Relaxed structures from a DFT study of WCl5 adsorbed on β-Si3N4(0001) with 6.0 F and 6.0 NH per nm²

They can include metastable forms and reference structures, such as a clean host or a free molecule. Learned potentials proposed many of the starting structures, and made any amorphous part.

A slab (Cl5F9H27N60Si45W, net moment 1 μB), relaxed in r2SCAN+rVV10 with the first 60 atoms held:
147
Lattice="13.1581 0 0 -6.5791 11.3953 0 0 0 29" pbc="T T F"
H 10.907 0.976 5
H 6.859 1.361 5
H 1.971 1.461 5
H 4.328 4.775 5
H 0.28 5.159 5
H 8.55 5.26 5
H -2.251 8.573 5
H 6.859 8.957 5
H 1.971 9.058 5
H 4.546 1.866 5.36
H -0.657 2.727 5.36
H 9.268 3.005 5.359
H -2.033 5.664 5.36
H 5.922 6.525 5.36
H 2.689 6.803 5.359
H 4.546 9.463 5.36
H -0.657 10.323 5.36
H -3.89 10.602 5.359
N 8.772 0 6.197
Si 10.487 0.212 6.197
Si 7.731 1.379 6.197
Si 1.52 2.207 6.197
N -0.203 2.392 6.197
N 4.609 2.426 6.197
N 8.752 2.779 6.197
N 2.193 3.798 6.197
Si 3.908 4.011 6.197
Si 1.152 5.177 6.197
Si 8.099 6.006 6.197
N -1.97 6.225 6.197
N 6.376 6.191 6.197
N 2.173 6.577 6.197
N -4.386 7.597 6.197
Si -2.672 7.809 6.197
Si 7.731 8.975 6.197
Si 1.52 9.804 6.197
N -0.203 9.989 6.197
N 4.609 10.023 6.197
N -4.406 10.375 6.197
N 4.386 0 7.649
N 10.985 1.02 7.649
N 1.97 1.372 7.649
N 6.782 1.406 7.649
Si 5.059 1.591 7.649
Si -1.152 2.42 7.649
Si 9.251 3.586 7.649
N -2.193 3.799 7.649
N 4.406 4.818 7.649
N 0.203 5.205 7.649
N 8.549 5.171 7.649
Si -1.52 5.389 7.649
Si 5.427 6.218 7.649
Si 2.672 7.384 7.649
N 4.386 7.597 7.649
N -2.173 8.617 7.649
N 1.97 8.969 7.649
N 6.782 9.003 7.649
Si 5.059 9.188 7.649
Si -1.152 10.017 7.649
Si -3.908 11.183 7.649
N 8.771 0.001 9.107
Si 10.489 0.201 9.092
Si 7.738 1.386 9.089
Si 1.509 2.211 9.092
N -0.219 2.387 9.103
N 4.626 2.415 9.106
N 8.753 2.796 9.106
N 2.194 3.798 9.103
Si 3.91 3.999 9.092
Si 1.16 5.183 9.092
Si 8.089 6.011 9.092
N -1.958 6.216 9.103
N 6.361 6.184 9.104
N 2.177 6.591 9.103
N -4.385 7.598 9.103
Si -2.669 7.8 9.093
Si 7.74 8.983 9.093
Si 1.51 9.807 9.092
N -0.218 9.988 9.105
N 4.621 10.011 9.105
N -4.402 10.391 9.105
N 10.949 1.027 10.535
N 1.992 1.398 10.536
N 6.793 1.377 10.543
N 4.376 4.82 10.535
N 0.212 5.169 10.534
N 8.572 5.199 10.535
N -2.207 8.628 10.537
N 2.001 8.996 10.532
N 6.795 8.968 10.536
Si 5.07 1.594 10.58
Si -1.166 2.409 10.567
Si 9.244 3.609 10.57
Si -1.503 5.39 10.57
Si 5.42 6.199 10.573
Si 2.666 7.397 10.57
Si 5.079 9.18 10.569
Si -1.161 10.005 10.573
Si -3.915 11.199 10.573
N 4.387 0.003 10.677
N 10.962 3.801 10.668
N 4.388 7.591 10.673
N -0.15 2.361 11.94
N 6.442 6.145 11.949
N -1.967 6.3 11.944
N 2.104 6.539 11.941
N -0.133 9.954 11.945
N 4.616 10.088 11.944
N -4.468 10.342 11.948
Si 10.482 0.224 11.983
Si 7.762 1.347 11.953
Si 1.533 2.217 11.979
N 4.606 2.5 11.96
N 8.694 2.749 11.952
Si 3.876 4.031 11.981
Si 1.143 5.146 11.981
Si 8.13 6.019 11.983
Si -2.692 7.829 11.983
Si 7.729 8.95 11.983
Si 1.553 9.807 11.981
N 2.186 3.794 12.13
N -4.384 7.6 12.132
N 2.204 11.391 12.14
H 4.495 1.943 12.804
H -0.616 2.582 12.811
H 9.158 3.001 12.818
H -1.94 5.778 12.811
H 5.975 6.394 12.813
H 2.556 6.811 12.805
H 4.65 9.57 12.813
H -0.605 10.133 12.824
H -4.03 10.63 12.816
F 10.956 1.064 13.246
F 2.01 1.39 13.25
F 4.307 4.919 13.232
F 8.648 5.2 13.247
F 2.074 8.977 13.236
F 6.777 1.329 13.258
F 0.183 5.127 13.252
F -2.226 8.672 13.252
F 6.766 8.922 13.253
Cl 6.428 3.645 15.013
Cl 4.379 1.131 15.259
Cl 0.38 10.638 15.329
W 6.658 1.484 15.611
Cl 8.961 1.732 15.624
Cl 6.456 1.66 17.816

A slab (Cl5F9H27N60Si45W, net moment 1 μB), relaxed in r2SCAN+rVV10 with the first 60 atoms held:
147
Lattice="13.1581 0 0 -6.5791 11.3953 0 0 0 29" pbc="T T F"
H 10.907 0.976 5
H 6.859 1.361 5
H 1.971 1.461 5
H 4.328 4.775 5
H 0.28 5.159 5
H 8.55 5.26 5
H -2.251 8.573 5
H 6.859 8.957 5
H 1.971 9.058 5
H 4.546 1.866 5.36
H -0.657 2.727 5.36
H 9.268 3.005 5.359
H -2.033 5.664 5.36
H 5.922 6.525 5.36
H 2.689 6.803 5.359
H 4.546 9.463 5.36
H -0.657 10.323 5.36
H -3.89 10.602 5.359
N 8.772 0 6.197
Si 10.487 0.212 6.197
Si 7.731 1.379 6.197
Si 1.52 2.207 6.197
N -0.203 2.392 6.197
N 4.609 2.426 6.197
N 8.752 2.779 6.197
N 2.193 3.798 6.197
Si 3.908 4.011 6.197
Si 1.152 5.177 6.197
Si 8.099 6.006 6.197
N -1.97 6.225 6.197
N 6.376 6.191 6.197
N 2.173 6.577 6.197
N -4.386 7.597 6.197
Si -2.672 7.809 6.197
Si 7.731 8.975 6.197
Si 1.52 9.804 6.197
N -0.203 9.989 6.197
N 4.609 10.023 6.197
N -4.406 10.375 6.197
N 4.386 0 7.649
N 10.985 1.02 7.649
N 1.97 1.372 7.649
N 6.782 1.406 7.649
Si 5.059 1.591 7.649
Si -1.152 2.42 7.649
Si 9.251 3.586 7.649
N -2.193 3.799 7.649
N 4.406 4.818 7.649
N 0.203 5.205 7.649
N 8.549 5.171 7.649
Si -1.52 5.389 7.649
Si 5.427 6.218 7.649
Si 2.672 7.384 7.649
N 4.386 7.597 7.649
N -2.173 8.617 7.649
N 1.97 8.969 7.649
N 6.782 9.003 7.649
Si 5.059 9.188 7.649
Si -1.152 10.017 7.649
Si -3.908 11.183 7.649
N 8.771 0 9.104
Si 10.487 0.201 9.092
Si 7.737 1.385 9.093
Si 1.51 2.21 9.091
N -0.218 2.386 9.103
N 4.621 2.414 9.106
N 8.754 2.794 9.103
N 2.193 3.797 9.105
Si 3.91 3.999 9.093
Si 1.161 5.184 9.092
Si 8.089 6.011 9.092
N -1.958 6.215 9.103
N 6.36 6.186 9.104
N 2.177 6.592 9.105
N -4.386 7.598 9.104
Si -2.669 7.8 9.093
Si 7.739 8.984 9.092
Si 1.508 9.808 9.093
N -0.219 9.984 9.105
N 4.621 10.012 9.104
N -4.403 10.393 9.104
N 10.95 1.027 10.535
N 1.989 1.396 10.539
N 6.793 1.375 10.539
N 4.372 4.824 10.537
N 0.215 5.17 10.536
N 8.573 5.198 10.535
N -2.206 8.622 10.538
N 1.992 8.996 10.538
N 6.795 8.976 10.538
Si 5.076 1.588 10.575
Si -1.167 2.407 10.565
Si 9.244 3.604 10.567
Si -1.502 5.385 10.567
Si 5.417 6.204 10.571
Si 2.665 7.403 10.571
Si 5.078 9.187 10.572
Si -1.162 10.003 10.573
Si -3.913 11.197 10.574
N 4.386 -0.001 10.671
N -2.194 3.799 10.662
N 4.387 7.597 10.674
N -0.15 2.364 11.94
N 8.696 2.746 11.941
N 6.439 6.152 11.944
N -1.969 6.289 11.942
N 2.108 6.544 11.946
N -0.143 9.956 11.949
N 4.612 10.098 11.946
Si 10.464 0.231 11.982
Si 7.731 1.357 11.982
Si 1.534 2.227 11.972
N 4.605 2.493 11.952
Si 3.887 4.025 11.982
Si 1.147 5.152 11.981
Si 8.126 6.016 11.981
Si -2.69 7.819 11.981
Si 7.732 8.947 11.981
Si 1.543 9.818 11.983
N -4.459 10.337 11.953
N 8.772 0.002 12.133
N 2.192 3.8 12.136
N -4.384 7.595 12.134
H 4.618 1.957 12.815
H -0.616 2.607 12.806
H 9.126 3.038 12.81
H -1.935 5.769 12.81
H 5.975 6.399 12.809
H 2.542 6.833 12.813
H 4.623 9.569 12.809
H -0.609 10.217 12.812
H -3.94 10.562 12.796
F 4.344 4.883 13.247
F 6.76 8.909 13.248
F 10.929 1.071 13.255
F 1.996 1.405 13.263
F 6.786 1.355 13.261
F 0.191 5.127 13.257
F 8.623 5.195 13.255
F -2.224 8.642 13.26
F 2.049 8.997 13.253
Cl -2.144 11.356 14.825
Cl -5.253 10.794 15.493
Cl 3.439 2.935 15.557
W 2.819 0.891 16.221
Cl 1.217 1.832 17.584
Cl 3.955 0.182 18.001

A slab (Cl5F9H27N60Si45W, net moment 1 μB), relaxed in r2SCAN+rVV10 with the first 60 atoms held:
147
Lattice="13.1581 0 0 -6.5791 11.3953 0 0 0 29" pbc="T T F"
H 10.907 0.976 5
H 6.859 1.361 5
H 1.971 1.461 5
H 4.328 4.775 5
H 0.28 5.159 5
H 8.55 5.26 5
H -2.251 8.573 5
H 6.859 8.957 5
H 1.971 9.058 5
H 4.546 1.866 5.36
H -0.657 2.727 5.36
H 9.268 3.005 5.359
H -2.033 5.664 5.36
H 5.922 6.525 5.36
H 2.689 6.803 5.359
H 4.546 9.463 5.36
H -0.657 10.323 5.36
H -3.89 10.602 5.359
N 8.772 0 6.197
Si 10.487 0.212 6.197
Si 7.731 1.379 6.197
Si 1.52 2.207 6.197
N -0.203 2.392 6.197
N 4.609 2.426 6.197
N 8.752 2.779 6.197
N 2.193 3.798 6.197
Si 3.908 4.011 6.197
Si 1.152 5.177 6.197
Si 8.099 6.006 6.197
N -1.97 6.225 6.197
N 6.376 6.191 6.197
N 2.173 6.577 6.197
N -4.386 7.597 6.197
Si -2.672 7.809 6.197
Si 7.731 8.975 6.197
Si 1.52 9.804 6.197
N -0.203 9.989 6.197
N 4.609 10.023 6.197
N -4.406 10.375 6.197
N 4.386 0 7.649
N 10.985 1.02 7.649
N 1.97 1.372 7.649
N 6.782 1.406 7.649
Si 5.059 1.591 7.649
Si -1.152 2.42 7.649
Si 9.251 3.586 7.649
N -2.193 3.799 7.649
N 4.406 4.818 7.649
N 0.203 5.205 7.649
N 8.549 5.171 7.649
Si -1.52 5.389 7.649
Si 5.427 6.218 7.649
Si 2.672 7.384 7.649
N 4.386 7.597 7.649
N -2.173 8.617 7.649
N 1.97 8.969 7.649
N 6.782 9.003 7.649
Si 5.059 9.188 7.649
Si -1.152 10.017 7.649
Si -3.908 11.183 7.649
N 8.773 -0.001 9.103
Si 10.49 0.201 9.092
Si 7.739 1.385 9.092
Si 1.51 2.213 9.091
N -0.218 2.386 9.104
N 4.621 2.417 9.103
N 8.755 2.793 9.103
N 2.194 3.799 9.103
Si 3.91 4.002 9.093
Si 1.161 5.184 9.093
Si 8.089 6.009 9.092
N -1.958 6.213 9.105
N 6.361 6.189 9.105
N 2.178 6.593 9.105
N -4.387 7.598 9.107
Si -2.669 7.798 9.092
Si 7.738 8.983 9.09
Si 1.509 9.807 9.092
N -0.219 9.984 9.103
N 4.626 10.012 9.106
N -4.406 10.393 9.106
N 10.955 1.022 10.535
N 1.993 1.401 10.535
N 6.791 1.371 10.534
N 4.372 4.829 10.537
N 0.216 5.17 10.536
N 8.579 5.198 10.533
N -2.21 8.624 10.535
N 1.992 8.995 10.536
N 6.793 8.973 10.543
Si 5.076 1.591 10.57
Si -1.159 2.401 10.573
Si 9.245 3.599 10.57
Si -1.5 5.381 10.569
Si 5.418 6.207 10.573
Si 2.664 7.401 10.573
Si 5.07 9.191 10.579
Si -1.166 10.005 10.567
Si -3.914 11.206 10.57
N 4.383 0.002 10.668
N -2.191 3.793 10.673
N 4.387 7.6 10.676
N -0.137 2.347 11.949
N 4.612 2.502 11.944
N 8.684 2.741 11.941
N 6.445 6.156 11.945
N -1.964 6.29 11.944
N 2.111 6.544 11.948
N -0.15 9.958 11.94
Si 10.455 0.232 11.981
Si 7.722 1.348 11.981
Si 1.552 2.221 11.983
Si 3.887 4.031 11.983
Si 1.149 5.152 11.983
Si 8.132 6.009 11.981
Si -2.677 7.821 11.983
Si 7.761 8.944 11.954
Si 1.534 9.814 11.979
N 4.605 10.097 11.959
N -4.465 10.346 11.952
N 2.195 3.802 12.132
N -4.376 7.593 12.141
N 2.186 11.391 12.13
H 4.639 1.98 12.811
H -0.603 2.596 12.813
H 9.135 3.014 12.806
H -1.929 5.772 12.813
H 5.974 6.337 12.824
H 2.549 6.831 12.816
H 4.495 9.541 12.805
H -0.616 10.179 12.811
H -4.001 10.598 12.818
F 10.887 1.12 13.232
F 2.071 1.402 13.247
F 8.65 5.18 13.238
F -2.202 8.661 13.246
F 2.01 8.987 13.25
F 6.762 1.329 13.252
F 4.353 4.873 13.252
F 0.187 5.124 13.253
F 6.775 8.927 13.259
Cl 6.443 11.249 15.01
Cl 6.936 6.846 15.332
Cl 4.372 8.761 15.266
W 6.655 9.088 15.614
Cl -4.198 9.322 15.629
Cl 6.456 9.264 17.819

A slab (Cl5F9H27N60Si45W, net moment 1 μB), relaxed in r2SCAN+rVV10 with the first 60 atoms held:
147
Lattice="13.1581 0 0 -6.5791 11.3953 0 0 0 29" pbc="T T F"
H 10.907 0.976 5
H 6.859 1.361 5
H 1.971 1.461 5
H 4.328 4.775 5
H 0.28 5.159 5
H 8.55 5.26 5
H -2.251 8.573 5
H 6.859 8.957 5
H 1.971 9.058 5
H 4.546 1.866 5.36
H -0.657 2.727 5.36
H 9.268 3.005 5.359
H -2.033 5.664 5.36
H 5.922 6.525 5.36
H 2.689 6.803 5.359
H 4.546 9.463 5.36
H -0.657 10.323 5.36
H -3.89 10.602 5.359
N 8.772 0 6.197
Si 10.487 0.212 6.197
Si 7.731 1.379 6.197
Si 1.52 2.207 6.197
N -0.203 2.392 6.197
N 4.609 2.426 6.197
N 8.752 2.779 6.197
N 2.193 3.798 6.197
Si 3.908 4.011 6.197
Si 1.152 5.177 6.197
Si 8.099 6.006 6.197
N -1.97 6.225 6.197
N 6.376 6.191 6.197
N 2.173 6.577 6.197
N -4.386 7.597 6.197
Si -2.672 7.809 6.197
Si 7.731 8.975 6.197
Si 1.52 9.804 6.197
N -0.203 9.989 6.197
N 4.609 10.023 6.197
N -4.406 10.375 6.197
N 4.386 0 7.649
N 10.985 1.02 7.649
N 1.97 1.372 7.649
N 6.782 1.406 7.649
Si 5.059 1.591 7.649
Si -1.152 2.42 7.649
Si 9.251 3.586 7.649
N -2.193 3.799 7.649
N 4.406 4.818 7.649
N 0.203 5.205 7.649
N 8.549 5.171 7.649
Si -1.52 5.389 7.649
Si 5.427 6.218 7.649
Si 2.672 7.384 7.649
N 4.386 7.597 7.649
N -2.173 8.617 7.649
N 1.97 8.969 7.649
N 6.782 9.003 7.649
Si 5.059 9.188 7.649
Si -1.152 10.017 7.649
Si -3.908 11.183 7.649
N 8.771 0.001 9.103
Si 10.487 0.201 9.092
Si 7.737 1.385 9.093
Si 1.509 2.21 9.09
N -0.218 2.384 9.106
N 4.617 2.414 9.105
N 8.754 2.793 9.103
N 2.192 3.797 9.107
Si 3.91 4.001 9.092
Si 1.16 5.185 9.092
Si 8.089 6.01 9.092
N -1.958 6.213 9.103
N 6.361 6.186 9.103
N 2.178 6.593 9.105
N -4.386 7.598 9.103
Si -2.669 7.799 9.092
Si 7.739 8.984 9.092
Si 1.509 9.809 9.093
N -0.22 9.985 9.105
N 4.621 10.014 9.104
N -4.405 10.395 9.106
N 10.949 1.026 10.536
N 1.99 1.397 10.543
N 6.79 1.373 10.537
N 4.367 4.831 10.532
N 0.215 5.17 10.535
N 8.576 5.196 10.533
N -2.206 8.623 10.536
N 1.994 8.998 10.536
N 6.795 8.976 10.535
Si 5.074 1.589 10.574
Si -1.169 2.403 10.57
Si 9.242 3.601 10.57
Si -1.503 5.383 10.567
Si 5.419 6.207 10.57
Si 2.669 7.406 10.569
Si 5.079 9.191 10.573
Si -1.163 10.003 10.573
Si -3.916 11.191 10.58
N 4.383 -0.001 10.677
N 10.964 3.795 10.668
N 4.39 7.601 10.673
N 4.604 2.504 11.945
N 8.686 2.743 11.944
N 6.443 6.15 11.941
N -1.97 6.286 11.94
N 2.113 6.55 11.944
N -0.144 9.953 11.948
N 4.615 10.103 11.949
Si 10.46 0.233 11.983
Si 7.724 1.351 11.983
Si 1.532 2.25 11.954
N -0.149 2.356 11.952
Si 3.889 4.038 11.981
Si 1.144 5.167 11.983
Si 8.13 6.014 11.981
Si -2.687 7.816 11.979
Si 7.729 8.939 11.98
Si 1.543 9.815 11.983
N -4.468 10.336 11.959
N 8.768 0 12.132
N 2.191 3.81 12.141
N -4.379 7.593 12.13
H 4.686 2.007 12.825
H -0.599 2.628 12.819
H 9.125 3.028 12.811
H -1.929 5.772 12.811
H 5.981 6.405 12.805
H 2.546 6.839 12.813
H 4.635 9.575 12.813
H -0.611 10.19 12.816
H -3.932 10.519 12.805
F 10.91 1.091 13.248
F 4.347 4.906 13.235
F 0.179 5.159 13.246
F 6.744 8.867 13.231
F 6.762 1.333 13.252
F 2.039 1.407 13.261
F 8.627 5.193 13.252
F -2.209 8.642 13.25
F 2.048 8.996 13.253
Cl -6.359 11.334 15.027
Cl -3.141 10.846 15.232
Cl 3.762 2.619 15.329
W 1.977 1.227 15.614
Cl 0.615 3.099 15.607
Cl 1.919 0.95 17.814
